Relaxed point defects in MgCdSSe (P3m1)

Each is one defect in a periodic cell, named by the atoms that it adds and removes. Nearby atoms may have rearranged, and its site needn't be the most stable one. Unless it was free, the lattice is the bulk crystal's, which may come from another functional.

Mg in place of one S atom (Cd12Mg13S11Se12, charge -2), relaxed in r2SCAN:
48
Lattice="8.3877 0 -6.7727 -4.1939 7.264 -6.7727 4.1939 7.264 6.7727" pbc="T T T"
Mg 4.105 7.264 -10.785
Cd 6.212 6.213 -9.436
Cd 2.151 6.131 -9.309
Cd 4.351 9.56 -9.319
S 6.371 3.536 -9.127
S -0.241 7.293 -9.113
S 6.473 11.103 -9.096
Mg 4.165 7.256 -7.571
Mg 6.347 3.558 -6.689
Mg -0.121 7.233 -6.68
Mg 6.338 10.986 -6.661
Se 6.212 6.083 -6.081
Se 4.2 9.616 -6.073
Se 2.124 6.071 -6.048
Se 4.175 2.411 -5.901
Se -2.258 6.074 -5.857
Se 0.012 9.689 -5.907
Se 8.401 9.668 -5.879
Se 6.392 13.425 -5.854
Se 8.404 2.248 -5.84
Cd 2.185 6.008 -3.389
Cd 6.27 6.119 -3.406
Cd 10.417 6.11 -3.355
Cd 4.138 9.625 -3.411
Cd 2.078 13.258 -3.369
Cd 0.033 2.483 -3.331
Cd 4.24 2.387 -3.22
Cd -0.01 9.694 -3.233
Cd 8.423 9.753 -3.2
S 6.251 3.753 -2.505
S 4.198 7.256 -2.466
S 8.367 7.281 -2.451
S 2.115 3.629 -2.436
S 0.224 7.295 -2.434
S 6.205 10.726 -2.448
S 2.121 10.897 -2.448
Mg 6.285 3.625 -0.082
Mg 2.05 3.527 0.017
Mg 4.178 7.249 -0.034
Mg 0.002 7.265 -0.022
Mg 8.459 7.265 0.001
Mg 6.273 10.862 -0.03
Mg 2.049 10.953 0
Se 2.076 5.988 0.785
Se 6.317 6.05 0.764
Se 4.149 9.69 0.794
S 4.183 7.284 4.078
Mg 4.191 7.245 6.446

Mg in place of one S atom (Cd12Mg13S11Se12, charge -4), relaxed in r2SCAN:
48
Lattice="8.3877 0 -6.7727 -4.1939 7.264 -6.7727 4.1939 7.264 6.7727" pbc="T T T"
Mg 4.177 7.252 -11.445
S 6.292 3.862 -9.308
S 6.215 10.937 -9.252
Cd 2.723 6.42 -9.154
S 0.009 7.235 -9.247
Cd 4.281 8.93 -9.214
Cd 5.689 6.545 -9.108
Mg 6.275 3.667 -6.876
Mg 2.12 3.718 -6.786
Mg 8.26 7.245 -6.754
Mg -0.035 7.26 -6.822
Mg 6.26 10.88 -6.83
Mg 4.203 7.197 -6.732
Mg 2.136 10.785 -6.729
Se 8.315 2.225 -6.294
Se -2.29 6.159 -6.258
Se 6.455 13.373 -6.243
Se 4.194 2.445 -5.93
Se -0.028 9.669 -5.898
Se 8.363 9.683 -5.929
Se 4.228 9.663 -5.755
Se 6.309 5.96 -5.67
Se 2.007 6.068 -5.73
Cd 10.379 6.011 -3.352
Cd -0.039 2.651 -3.339
Cd 2.221 13.249 -3.33
Cd 4.352 2.379 -3.233
Cd -0.161 9.584 -3.197
Cd 8.391 9.874 -3.235
Cd 2.134 6.061 -3.078
Cd 4.216 9.655 -3.097
Cd 6.374 5.954 -3.007
S 2.204 3.575 -2.477
S 8.435 7.41 -2.471
S 1.993 10.841 -2.502
S 6.435 3.516 -2.359
S 0.031 7.212 -2.376
S 6.264 10.945 -2.416
S 4.255 7.223 -2.284
Mg 2.047 3.52 -0.052
Mg 2.002 10.959 -0.081
Mg 8.486 7.299 -0.042
Mg 4.189 7.256 0.161
Se 2.015 5.974 0.742
Se 6.39 6.011 0.746
Se 4.148 9.785 0.727
S 4.2 7.318 3.623
Mg 4.16 7.251 5.966

Mg in place of one S atom (Cd12Mg13S11Se12, charge +3, atomic moments summing to 0.3 μB), loosely relaxed in r2SCAN:
48
Lattice="8.3877 0 -6.7727 -4.1939 7.264 -6.7727 4.1939 7.264 6.7727" pbc="T T T"
S -0.001 7.289 -9.259
S 6.297 10.883 -9.26
S 6.298 3.603 -9.248
Mg 4.131 7.3 -7.689
Mg 2.126 3.641 -6.78
Mg 6.253 3.631 -6.808
Mg 0.018 7.296 -6.825
Mg 8.355 7.284 -6.777
Mg 6.304 10.857 -6.824
Se 6.122 6.134 -6.071
Se 4.192 2.41 -6.005
Se 8.359 2.412 -6.013
Se -2.077 6.056 -6.048
Se 2.223 6.146 -6.033
Se 4.189 9.538 -6.038
Se -0.02 9.686 -6.009
Se 8.391 9.691 -6.005
Se 6.285 13.293 -6.044
Mg 4.192 7.274 -4.878
Cd 8.407 2.665 -3.452
Cd -1.744 5.812 -3.522
Cd 6.024 13.217 -3.49
Cd 4.173 2.411 -3.39
Cd -0.015 9.718 -3.397
Cd 8.42 9.696 -3.391
Cd 6.455 5.965 -3.172
Cd 4.212 9.889 -3.153
Cd 1.957 5.977 -3.123
S 2.073 3.574 -2.524
S 6.277 3.567 -2.475
S -0.056 7.32 -2.47
S 4.208 7.284 -2.525
S 8.449 7.288 -2.539
S 2.054 10.938 -2.536
S 6.376 10.952 -2.47
Mg 2.083 3.611 -0.073
Mg 8.388 7.275 -0.091
Mg 2.084 10.885 -0.091
Mg 6.264 3.614 -0.011
Mg 4.185 7.261 0.04
Se 2.06 6.035 0.744
Se 6.309 6.043 0.746
Se 4.196 9.711 0.748
Cd 2.14 6.036 3.399
Cd 6.283 6.1 3.398
Cd 4.172 9.617 3.401
S 4.198 7.242 4.268
Mg 4.188 7.257 6.708

Mg in place of one S atom (Cd12Mg13S11Se12, charge +1, atomic moments summing to 0.4 μB), loosely relaxed in r2SCAN:
48
Lattice="8.3877 0 -6.7727 -4.1939 7.264 -6.7727 4.1939 7.264 6.7727" pbc="T T T"
Cd 5.863 6.024 -10.097
Cd 2.629 6.359 -10.119
Cd 4.046 9.35 -10.015
S 6.332 3.599 -9.26
S 0.197 7.205 -9.311
S 6.165 10.808 -9.284
Mg 4.228 7.289 -7.798
Mg 0.005 7.291 -6.87
Mg 6.281 3.588 -6.82
Mg 6.331 10.903 -6.844
Se 2.222 6.146 -6.056
Se 6.133 6.127 -6.061
Se 4.183 2.414 -5.976
Se -2.077 6.074 -5.989
Se 4.208 9.568 -6.04
Se -0.014 9.684 -5.984
Se 8.401 9.682 -5.993
Se 6.351 13.319 -5.974
Se 8.36 2.383 -5.93
Mg 4.171 7.29 -4.917
Cd 2.224 13.356 -3.364
Cd 4.169 2.366 -3.316
Cd -0.081 9.677 -3.326
Cd 8.42 9.713 -3.327
Cd 1.819 5.975 -3.2
Cd 6.439 5.998 -3.173
Cd 4.258 9.985 -3.216
S 4.141 7.33 -2.564
S 2.061 3.58 -2.5
S 6.248 3.618 -2.505
S -0.241 7.235 -2.532
S 8.47 7.28 -2.508
S 2.037 10.92 -2.528
S 6.401 11.082 -2.536
Mg 6.26 3.604 -0.063
Mg -0.046 7.292 -0.088
Mg 2.091 10.928 -0.069
Mg 6.346 10.915 -0.094
Mg 2.053 3.593 -0.034
Mg 4.194 7.262 -0.016
Mg 8.444 7.262 -0.043
Se 6.32 6.039 0.729
Se 2.056 6.051 0.719
Se 4.222 9.715 0.709
Cd 2.125 5.949 3.399
Cd 4.165 9.627 3.381
S 4.238 7.197 4.181
Mg 4.222 7.262 6.627

Mg in place of one S atom (Cd12Mg13S11Se12, charge -1, atomic moments summing to 0.5 μB), relaxed in r2SCAN:
48
Lattice="8.3877 0 -6.7727 -4.1939 7.264 -6.7727 4.1939 7.264 6.7727" pbc="T T T"
Mg 4.145 7.547 -10.887
Cd 5.932 5.89 -9.606
Cd 2.432 5.92 -9.411
S 0.033 7.198 -9.177
Cd 4.279 9.639 -9.156
S 6.361 3.405 -9.115
S 6.45 11.104 -9.059
Mg 4.158 7.358 -7.336
Mg 6.325 3.564 -6.677
Mg -0.065 7.249 -6.736
Mg 6.375 11.044 -6.616
Se 2.153 6.095 -6.052
Se 6.183 6.099 -6.106
Se 4.207 9.724 -6.001
Se 8.424 2.291 -5.897
Se 4.189 2.407 -5.875
Se -2.226 6.124 -5.886
Se 0.004 9.692 -5.91
Se 8.406 9.652 -5.905
Se 6.428 13.486 -5.768
Cd 2.071 6.058 -3.358
Cd 6.21 6.142 -3.41
Cd 10.448 6.081 -3.404
Cd 0.087 2.453 -3.345
Cd 4.106 9.675 -3.336
Cd 2.194 13.28 -3.329
Cd 4.263 2.352 -3.2
Cd -0.071 9.646 -3.23
Cd 8.432 9.606 -3.242
S 2.142 3.637 -2.468
S 6.219 3.794 -2.458
S -0.063 7.188 -2.534
S 4.13 7.281 -2.475
S 8.372 7.183 -2.443
S 6.263 10.653 -2.412
S 2.057 10.891 -2.444
Mg -0.037 7.26 -0.106
Mg 2.081 3.567 -0.018
Mg 6.252 3.691 -0.027
Mg 4.178 7.285 -0.03
Mg 8.464 7.268 0.017
Mg 6.301 10.868 0.016
Mg 2.044 10.974 0.005
Se 2.056 6.026 0.737
Se 6.314 6.104 0.797
Se 4.15 9.729 0.792
S 4.232 7.25 4.054
Mg 4.194 7.261 6.415

Mg in place of one S atom (Cd12Mg13S11Se12, charge -3, atomic moments summing to 0.4 μB), loosely relaxed in r2SCAN:
48
Lattice="8.3877 0 -6.7727 -4.1939 7.264 -6.7727 4.1939 7.264 6.7727" pbc="T T T"
Mg 4.13 7.299 -11.423
Cd 2.557 6.417 -9.378
S 6.304 3.748 -9.259
S 6.176 10.865 -9.267
S -0.056 7.248 -9.176
Cd 5.647 6.42 -9.104
Cd 4.189 8.921 -9.038
Mg 6.306 3.593 -6.825
Mg 8.308 7.231 -6.813
Mg 2.141 10.817 -6.752
Mg 6.281 10.892 -6.838
Mg 2.138 3.671 -6.747
Mg -0.069 7.274 -6.75
Mg 4.293 7.289 -6.673
Se 6.474 13.375 -6.258
Se 8.381 2.214 -6.211
Se -2.276 6.151 -6.098
Se 4.209 2.41 -5.901
Se 2.086 6.099 -5.875
Se -0.003 9.695 -5.895
Se 8.361 9.659 -5.942
Se 6.34 5.95 -5.734
Se 4.239 9.739 -5.713
Cd 10.381 5.956 -3.363
Cd 2.214 13.247 -3.39
Cd -0.023 2.592 -3.34
Cd 8.395 9.819 -3.254
Cd 4.319 2.385 -3.205
Cd 2.117 6.101 -3.185
Cd -0.129 9.609 -3.198
Cd 6.34 5.992 -3.064
Cd 4.222 9.748 -3.059
S 2.171 3.621 -2.506
S -0.022 7.197 -2.456
S 8.433 7.365 -2.493
S 6.39 3.568 -2.386
S 4.225 7.28 -2.359
S 1.992 10.886 -2.45
S 6.321 10.977 -2.379
Mg 2.078 3.544 -0.066
Mg 8.498 7.288 -0.065
Mg 2.003 10.972 -0.022
Mg 4.191 7.266 0.086
Se 2.044 5.986 0.73
Se 6.384 6.037 0.72
Se 4.153 9.773 0.741
S 4.198 7.274 3.681
Mg 4.234 7.235 6.021

Mg in place of one Se atom (Cd12Mg13S12Se11, charge +2), relaxed in r2SCAN:
48
Lattice="8.3877 0 -6.7727 -4.1939 7.264 -6.7727 4.1939 7.264 6.7727" pbc="T T T"
Cd 2.108 6.116 -10.176
S 4.309 7.392 -9.415
S 6.214 10.769 -9.384
S 6.321 3.501 -9.182
S 0.04 7.279 -9.222
Cd 3.865 9.871 -8.934
Mg 8.301 0.258 -6.87
Mg 4.249 7.212 -6.852
Mg 0.012 7.242 -6.788
Mg 6.301 10.942 -6.834
Mg 6.424 3.517 -6.726
Se 4.084 9.728 -6.074
Se 4.252 2.406 -5.98
Se 6.333 5.983 -6
Se 2.131 6.056 -6.025
Se 8.382 9.719 -6.013
Se 6.304 13.379 -6.046
Se -2.187 6.232 -5.852
Se -0.29 9.623 -5.803
Mg -2.695 8.818 -4.522
Cd 4.067 2.379 -3.353
Cd 2.125 6.028 -3.369
Cd 10.452 6.033 -3.39
Cd 6.252 6.135 -3.347
Cd 8.384 9.663 -3.348
Cd 4.23 9.759 -3.279
Cd -1.96 5.854 -3.184
Cd 0.185 9.682 -3.128
S 1.992 3.614 -2.528
S 0.031 7.249 -2.467
S 8.38 7.241 -2.52
S 4.152 7.336 -2.544
S 2.157 11.029 -2.465
S 6.341 10.965 -2.549
S 5.937 3.792 -2.301
Mg 1.771 3.535 -0.114
Mg 4.117 7.282 -0.091
Mg 8.352 7.26 -0.072
Mg 6.345 10.893 -0.088
Mg 0.028 7.265 -0.005
Mg 2.073 11.014 -0.004
Mg 5.995 3.724 0.165
Se 2.072 5.95 0.748
Se 4.174 9.734 0.687
Se 6.229 6.146 0.827
Cd 4.175 9.63 3.301
Cd 6.289 6.187 3.455
S 4.131 7.267 4.265

Mg in place of one Se atom (Cd12Mg13S12Se11, charge +4), relaxed in r2SCAN:
48
Lattice="8.3877 0 -6.7727 -4.1939 7.264 -6.7727 4.1939 7.264 6.7727" pbc="T T T"
Cd 2.1 6.104 -10.122
Cd 6.339 5.627 -9.921
S 4.344 7.366 -9.432
S 6.247 10.752 -9.389
S 0.043 7.334 -9.261
S 6.267 3.331 -9.169
Cd 3.879 9.857 -8.975
Mg 5.798 3.815 -6.885
Mg 4.207 7.242 -6.876
Mg 0.025 7.291 -6.86
Mg 6.238 10.888 -6.832
Se 2.099 6.072 -6.094
Se 4.076 9.693 -6.07
Se 8.383 9.771 -6.084
Se 4.073 2.334 -5.973
Se 6.288 6.071 -5.98
Se 6.142 13.294 -5.995
Se -2.139 6.282 -5.782
Se -0.27 9.635 -5.72
Mg -2.041 8.457 -3.946
Cd 2.06 6.133 -3.473
Cd 4.062 2.425 -3.372
Cd 10.411 6.016 -3.402
Cd 8.307 9.571 -3.439
Cd 6.163 6.128 -3.297
Cd 4.294 9.753 -3.306
Cd 0.35 9.902 -2.998
S 2.007 3.724 -2.557
S 8.335 7.191 -2.562
S -0.133 7.349 -2.606
S 4.075 7.359 -2.529
S 6.377 10.957 -2.542
S 2.332 11.135 -2.377
S 5.938 3.77 -2.293
Mg 2.527 4.009 -0.283
Mg -0.108 13.981 -0.228
Mg 8.265 7.223 -0.139
Mg -0.069 7.335 -0.121
Mg 4.111 7.412 -0.076
Mg 6.24 10.896 -0.093
Mg 2.142 11.011 0.068
Mg 6.074 3.682 0.176
Se 6.149 6.115 0.774
Se 2.017 6.178 0.751
Se 4.171 9.774 0.845
Cd 6.351 6.219 3.362
Cd 4.242 9.58 3.446
S 4.148 7.174 4.24

Mg in place of one Se atom (Cd12Mg13S12Se11, charge -2), loosely relaxed in r2SCAN:
48
Lattice="8.3877 0 -6.7727 -4.1939 7.264 -6.7727 4.1939 7.264 6.7727" pbc="T T T"
Mg 4.105 6.912 -12.796
Cd 4.148 9.147 -10.495
Cd 6.265 6.07 -9.989
S -0.32 7.189 -9.351
S 6.225 3.638 -9.295
S 6.079 10.757 -9.305
S 4.049 6.947 -9.069
Mg 6.525 3.906 -6.899
Mg -0.274 7.377 -6.931
Mg 6.14 10.78 -6.9
Mg 8.349 7.347 -6.826
Mg 2.19 3.642 -6.667
Mg 4.086 7.265 -6.69
Se 4.43 2.465 -6.08
Se 1.885 6.154 -6.073
Se -0.321 9.833 -6.073
Se 6.255 6.214 -5.872
Se 4.029 9.682 -5.929
Se 8.291 9.742 -5.947
Se -2.008 5.841 -5.842
Se 6.08 13.08 -5.772
Cd 4.3 2.313 -3.415
Cd 2.109 6.268 -3.444
Cd 8.377 9.546 -3.275
Cd 4.18 9.647 -3.28
Cd -0.119 9.808 -3.33
Cd 6.543 5.904 -3.207
Cd 0.05 2.543 -3.137
Cd 6.013 13.178 -3.095
S 2.279 3.806 -2.812
S 4.333 7.189 -2.559
S 6.399 3.443 -2.529
S 8.704 7.126 -2.538
S -0.022 7.33 -2.505
S 2.082 10.783 -2.422
S 6.281 10.743 -2.341
Mg 2.158 4.324 -0.463
Mg 6.158 3.622 -0.111
Mg 4.346 7.34 -0.121
Mg 8.479 7.264 -0.117
Mg 2.139 10.718 0.014
Mg 0.489 2.384 0.461
Se 6.356 6.043 0.698
Se 2.171 6.46 0.788
Se 4.307 9.66 0.945
Cd 2.793 5.946 3.497
Cd 5.587 6 3.461
S 4.465 8.028 5.423

Mg in place of one Se atom (Cd12Mg13S12Se11, charge +3, atomic moments summing to 0.2 μB), relaxed in r2SCAN:
48
Lattice="8.3877 0 -6.7727 -4.1939 7.264 -6.7727 4.1939 7.264 6.7727" pbc="T T T"
Cd 2.092 6.106 -10.152
Cd 6.349 5.704 -9.935
S 4.322 7.355 -9.417
S 6.259 10.785 -9.404
S 6.273 3.385 -9.185
S 0.043 7.318 -9.238
Cd 3.901 9.857 -9.079
Mg 4.214 7.258 -6.866
Mg 6.294 10.948 -6.86
Mg 5.945 3.747 -6.84
Mg 0.061 7.247 -6.825
Se 4.103 9.742 -6.111
Se 8.379 9.73 -6.064
Se 2.137 6.039 -6.038
Se 6.299 6.068 -5.989
Se 6.258 13.366 -6.022
Se 4.104 2.36 -5.944
Se -2.109 6.208 -5.821
Se -0.19 9.617 -5.766
Mg -2.223 8.556 -4.23
Cd 2.048 6.09 -3.395
Cd 10.437 6.061 -3.393
Cd 8.313 9.602 -3.414
Cd 4.266 9.743 -3.356
Cd 4.032 2.426 -3.321
Cd 6.19 6.143 -3.317
Cd 0.296 9.843 -3.052
S -0.123 7.337 -2.59
S 1.975 3.683 -2.478
S 8.346 7.217 -2.533
S 4.091 7.351 -2.542
S 6.342 10.956 -2.549
S 2.287 11.083 -2.412
S 5.968 3.777 -2.34
Mg 2.071 3.667 -0.081
Mg 8.32 7.238 -0.096
Mg -0.024 7.298 -0.108
Mg 4.111 7.312 -0.09
Mg 6.248 10.876 -0.096
Mg 2.113 10.984 0.034
Mg 6.069 3.725 0.121
Se 2.028 6.045 0.745
Se 6.2 6.134 0.812
Se 4.159 9.713 0.788
Cd 6.32 6.203 3.427
Cd 4.227 9.586 3.398
S 4.15 7.218 4.299
Mg 4.156 7.247 6.7

Mg in place of one Se atom (Cd12Mg13S12Se11, charge -1, atomic moments summing to 0.4 μB), relaxed in r2SCAN:
48
Lattice="8.3877 0 -6.7727 -4.1939 7.264 -6.7727 4.1939 7.264 6.7727" pbc="T T T"
Cd 6.373 6.034 -9.98
Cd 2.007 5.947 -9.905
S 6.083 10.788 -9.375
S 6.243 3.588 -9.296
S -0.048 7.327 -9.263
S 4.186 7.061 -9.183
Mg 6.469 3.895 -6.878
Mg 6.123 10.747 -6.948
Mg 4.15 7.268 -6.786
Mg -0.072 7.392 -6.836
Mg 2.181 3.645 -6.7
Mg 8.293 14.033 -6.076
Se 4.397 2.495 -6.037
Se 2.014 6.12 -6.024
Se -0.196 9.828 -6.028
Se 8.311 9.785 -5.972
Se -1.937 5.919 -5.861
Se 6.29 6.209 -5.881
Se 4.053 9.648 -5.921
Se 6.028 13.057 -5.82
Cd 8.255 1.93 -4.078
Cd 4.378 2.482 -3.382
Cd 2.112 6.205 -3.4
Cd 4.135 9.671 -3.281
Cd 8.318 9.655 -3.308
Cd -0.099 9.79 -3.322
Cd 0.079 2.489 -3.187
Cd 6.345 5.953 -3.215
Cd 1.962 13.39 -3.166
Cd 10.586 6.034 -3.043
S 2.287 3.767 -2.686
S 6.51 3.518 -2.535
S 4.239 7.246 -2.437
S 0.036 7.343 -2.436
S 8.396 7.262 -2.404
S 6.233 10.792 -2.362
S 2.051 10.906 -2.43
Mg 2.159 4.172 -0.275
Mg 0.333 2.105 -0.101
Mg 6.227 3.635 -0.101
Mg 4.26 7.335 -0.002
Mg 8.353 7.297 0.031
Mg 0.019 7.355 0.018
Mg 2.148 10.801 0.012
Se 6.258 6.045 0.888
Se 4.286 9.695 0.92
Se 2.151 6.339 0.996
S 4.2 7.405 4.846

Cd in place of one S atom (Cd13Mg12S11Se12, charge +2), relaxed in r2SCAN:
48
Lattice="8.3877 0 -6.7727 -4.1939 7.264 -6.7727 4.1939 7.264 6.7727" pbc="T T T"
S 6.309 3.607 -9.216
S -0.012 7.267 -9.228
S 6.304 10.905 -9.229
Cd 4.202 7.234 -8.382
Mg 6.272 3.599 -6.769
Mg -0.013 7.287 -6.785
Mg 8.383 7.288 -6.765
Mg 6.323 10.896 -6.783
Se 4.189 2.399 -5.963
Se -2.102 6.058 -5.953
Se 2.119 6.075 -5.988
Se 6.23 6.072 -6.017
Se -0.014 9.69 -5.975
Se 4.2 9.664 -5.992
Se 8.399 9.695 -5.959
Se 6.296 13.321 -5.956
Se 8.381 2.399 -5.94
Mg 4.177 7.281 -5.18
Cd -1.927 5.924 -3.373
Cd 6.153 13.278 -3.364
Cd 4.169 2.406 -3.331
Cd 8.414 2.563 -3.346
Cd 1.926 5.959 -3.259
Cd 6.447 5.971 -3.278
Cd -0.001 9.724 -3.347
Cd 8.42 9.683 -3.33
Cd 4.204 9.898 -3.267
S 4.189 7.282 -2.696
S 2.061 3.58 -2.485
S 6.281 3.581 -2.463
S 8.444 7.266 -2.495
S 2.068 10.949 -2.487
S -0.049 7.318 -2.448
S 6.359 10.937 -2.447
Mg 4.181 7.262 -0.136
Mg 2.08 3.618 -0.036
Mg 6.266 3.629 -0.009
Mg 8.388 7.256 -0.046
Mg 2.093 10.903 -0.042
Mg 6.305 10.878 0.006
Se 2.101 6.051 0.744
Se 6.269 6.066 0.74
Se 4.185 9.666 0.747
Cd 2.142 6.053 3.402
Cd 6.271 6.093 3.396
Cd 4.178 9.622 3.402
S 4.2 7.247 4.305
Mg 4.192 7.257 6.742

Cd in place of one S atom (Cd13Mg12S11Se12, charge +4), relaxed in r2SCAN:
48
Lattice="8.3877 0 -6.7727 -4.1939 7.264 -6.7727 4.1939 7.264 6.7727" pbc="T T T"
Cd 4.179 7.266 -11.244
S 6.351 3.477 -9.136
S -0.163 7.31 -9.13
S 6.414 11.028 -9.135
Mg 2.108 3.638 -6.712
Mg 6.224 3.623 -6.69
Mg 0.013 7.311 -6.682
Mg 8.362 7.267 -6.716
Mg 6.321 10.843 -6.691
Mg 2.095 10.87 -6.717
Se 4.178 2.41 -5.908
Se 2.026 6.028 -5.86
Se 6.324 6.009 -5.873
Se -0.004 9.694 -5.911
Se 4.206 9.741 -5.871
Se 8.394 9.673 -5.912
Se 8.39 2.31 -5.823
Se -2.207 6.092 -5.813
Se 6.367 13.375 -5.817
Mg 4.182 7.26 -5.424
Cd 4.132 2.43 -3.308
Cd 8.436 9.634 -3.313
Cd 0.047 9.762 -3.313
Cd 8.431 3.169 -3.248
Cd -1.45 5.658 -3.244
Cd 2.025 5.969 -3.176
Cd 6.412 6.042 -3.192
Cd 4.166 9.799 -3.188
Cd 5.621 12.973 -3.235
S 4.2 7.268 -2.686
S 2.039 3.566 -2.42
S 6.206 3.61 -2.395
S 8.484 7.252 -2.424
S 0.029 7.376 -2.39
S 6.374 10.833 -2.39
S 2.082 10.993 -2.421
Mg 4.186 7.258 -0.15
Mg 2.141 3.599 -0.002
Mg 8.375 7.317 -0.006
Mg 2.045 10.86 -0.002
Se 2.095 6.024 0.693
Se 6.3 6.065 0.695
Se 4.165 9.685 0.696
Cd 6.272 6.03 3.294
Cd 2.084 6.097 3.291
Cd 4.242 9.679 3.296
S 4.198 7.265 4.009
Mg 4.185 7.255 6.301

Cd in place of one S atom (Cd13Mg12S11Se12, charge -2), loosely relaxed in r2SCAN:
48
Lattice="8.3877 0 -6.7727 -4.1939 7.264 -6.7727 4.1939 7.264 6.7727" pbc="T T T"
Mg 4.159 7.281 -13.431
Cd 4.308 9.934 -9.763
Cd 4.342 7.345 -9.689
Cd 2.154 5.929 -9.288
S -0.097 7.285 -9.253
S 6.371 3.554 -9.241
S 6.493 11.154 -9.103
Mg 3.875 7.216 -6.98
Mg 6.308 3.668 -6.816
Mg -0.037 7.27 -6.834
Mg 8.313 7.265 -6.804
Mg 6.323 11.015 -6.672
Se -2.066 5.955 -6.175
Se 6.128 6.135 -6.072
Se 4.165 9.658 -6.056
Se 4.216 2.421 -5.958
Se 8.366 2.5 -5.909
Se -0.004 9.679 -5.935
Se 8.374 9.66 -5.9
Se 1.959 5.952 -5.838
Se 6.309 13.355 -5.651
Cd -1.922 5.981 -3.446
Cd 6.271 6.188 -3.407
Cd 4.107 9.625 -3.427
Cd 4.311 2.407 -3.3
Cd 10.503 6.196 -3.316
Cd -0.063 9.653 -3.267
Cd 0.073 2.38 -3.213
Cd 2.171 5.992 -3.203
Cd 8.424 9.708 -3.226
Cd 2.037 13.292 -3.206
S 6.218 3.851 -2.462
S 2.081 10.838 -2.505
S 2.177 3.578 -2.434
S 0.14 7.258 -2.435
S 4.198 7.28 -2.431
S 8.382 7.26 -2.406
S 6.193 10.617 -2.395
Mg 2.09 10.801 -0.072
Mg 2.069 3.601 -0.001
Mg 6.259 3.673 -0.039
Mg 4.193 7.23 -0.002
Mg 6.246 10.788 0.027
Mg 8.462 7.218 0.073
Se 2.053 6.053 0.813
Se 6.289 6.06 0.881
Se 4.154 9.614 0.888
S 4.189 7.276 4.419

Cd in place of one S atom (Cd13Mg12S11Se12, charge +3, atomic moments summing to 0.5 μB), loosely relaxed in r2SCAN:
48
Lattice="8.3877 0 -6.7727 -4.1939 7.264 -6.7727 4.1939 7.264 6.7727" pbc="T T T"
S 6.298 3.594 -9.238
S -0.017 7.292 -9.242
S 6.336 10.927 -9.243
Cd 4.133 7.168 -7.869
Mg 6.26 3.607 -6.802
Mg -0.002 7.292 -6.807
Mg 8.369 7.287 -6.774
Mg 6.308 10.868 -6.806
Se 4.193 2.4 -5.999
Se 8.376 2.415 -6
Se -2.086 6.049 -6.006
Se 2.167 6.093 -6.003
Se 6.181 6.089 -6.023
Se 4.192 9.573 -6.033
Se -0.017 9.685 -6.005
Se 8.392 9.692 -5.997
Se 6.283 13.298 -6.003
Mg 4.183 7.269 -4.98
Cd 8.43 2.874 -3.481
Cd -1.736 5.812 -3.48
Cd 5.956 13.164 -3.464
Cd 4.178 2.409 -3.387
Cd 0.001 9.728 -3.395
Cd 8.424 9.684 -3.386
Cd 6.438 5.989 -3.184
Cd 4.2 9.885 -3.214
Cd 1.952 5.975 -3.148
S 4.195 7.288 -2.588
S 2.08 3.579 -2.522
S 6.27 3.585 -2.469
S -0.048 7.331 -2.462
S 8.452 7.281 -2.524
S 2.065 10.949 -2.526
S 6.367 10.918 -2.461
Mg 2.092 3.617 -0.076
Mg 8.386 7.262 -0.076
Mg 2.086 10.887 -0.08
Mg 6.266 3.616 -0.008
Mg 4.182 7.258 -0.02
Mg 6.305 10.867 -0.002
Se 2.074 6.038 0.746
Se 6.294 6.048 0.747
Se 4.182 9.688 0.753
Cd 2.166 6.08 3.4
Cd 6.266 6.106 3.399
Cd 4.182 9.623 3.403
S 4.208 7.264 4.308
Mg 4.189 7.25 6.748

Cd in place of one S atom (Cd13Mg12S11Se12, charge +1, atomic moments summing to 0.4 μB), relaxed in r2SCAN:
48
Lattice="8.3877 0 -6.7727 -4.1939 7.264 -6.7727 4.1939 7.264 6.7727" pbc="T T T"
Cd 6.202 5.915 -10.046
Cd 4.127 9.692 -9.977
S 6.279 10.919 -9.251
S 6.366 3.511 -9.216
S 0.032 7.253 -9.237
Cd 4.215 7.261 -8.516
Mg 2.128 3.62 -6.773
Mg 6.297 3.59 -6.778
Mg -0.011 7.281 -6.783
Mg 6.331 10.907 -6.815
Se 4.197 2.402 -5.952
Se 2.131 6.078 -6.002
Se 6.247 6.075 -6.016
Se -0.014 9.69 -5.965
Se 4.205 9.714 -5.96
Se 8.398 9.689 -5.965
Se 6.322 13.334 -5.973
Se 8.386 2.415 -5.878
Se -2.083 6.054 -5.927
Mg 4.188 7.305 -5.224
Cd 6.227 13.269 -3.377
Cd 4.182 2.413 -3.311
Cd 1.901 5.962 -3.275
Cd 6.446 6.022 -3.297
Cd -0.031 9.696 -3.319
Cd 8.447 9.685 -3.323
Cd 4.198 9.915 -3.263
S 4.165 7.303 -2.719
S 2.067 3.583 -2.475
S 6.215 3.682 -2.455
S -0.101 7.269 -2.487
S 8.461 7.269 -2.487
S 2.05 10.941 -2.475
S 6.369 10.922 -2.449
Mg 4.193 7.263 -0.167
Mg 0.042 0.024 -0.021
Mg 2.065 3.615 -0.019
Mg 6.258 3.634 -0.019
Mg -0.005 7.286 -0.042
Mg 8.401 7.261 -0.041
Mg 2.095 10.919 -0.029
Se 2.11 6.067 0.729
Se 6.276 6.074 0.747
Se 4.199 9.663 0.728
Cd 2.153 6.047 3.397
Cd 6.302 6.082 3.409
Cd 4.215 9.594 3.39
S 4.226 7.225 4.307
